Relaxed surfaces of Ag2MgGeS4 (I-4)

Miller indices refer to the conventional cell with roughly a = 5.8 Å, c = 10.9 Å. A slab's termination, or an adsorbate's site, needn't be the most stable one. Unless it was free, the lattice is the bulk crystal's, which may come from another functional.

A (110) slab with H added as an adsorbate (Ag8Ge4HMg4S16, net moment 1 μB), relaxed in r2SCAN with the first 20 atoms held:
33
Lattice="8.1368 0 0 0 10.8119 0 0 0 22.5368" pbc="T T F"
S 5.764 1.563 6.119
S 1.751 6.8 6.212
Ag 7.097 10.609 6.878
Mg 7.883 6.464 7.459
S 3.566 9.744 7.654
S 7.831 4.047 7.841
Ge 5.935 2.772 7.888
S 4.258 4.228 7.91
Ge 2.124 8.113 7.878
S 8.126 8.992 8.25
Ag 2.026 3.225 8.419
Ag 5.348 8.508 8.633
S 6.16 1.421 9.807
S 2.091 6.827 9.807
Mg 0 0 10.018
Ag 4.068 0 10.018
Ag 0 5.406 10.018
Mg 4.068 5.406 10.018
S 1.977 1.421 10.229
S 6.045 6.827 10.229
Ag 1.899 8.552 11.646
S 3.917 3.729 11.806
Ge 1.918 2.695 12.127
Ge 6.199 8.154 12.141
S 4.249 9.332 12.121
S 7.87 9.613 12.133
S 0.212 4.093 12.176
Ag 6.58 2.445 12.259
Mg 4.28 0.763 13.073
Ag 4.896 5.292 13.259
H 5.975 1.301 13.4
S 2.13 1.424 13.856
S 6.369 6.973 13.943
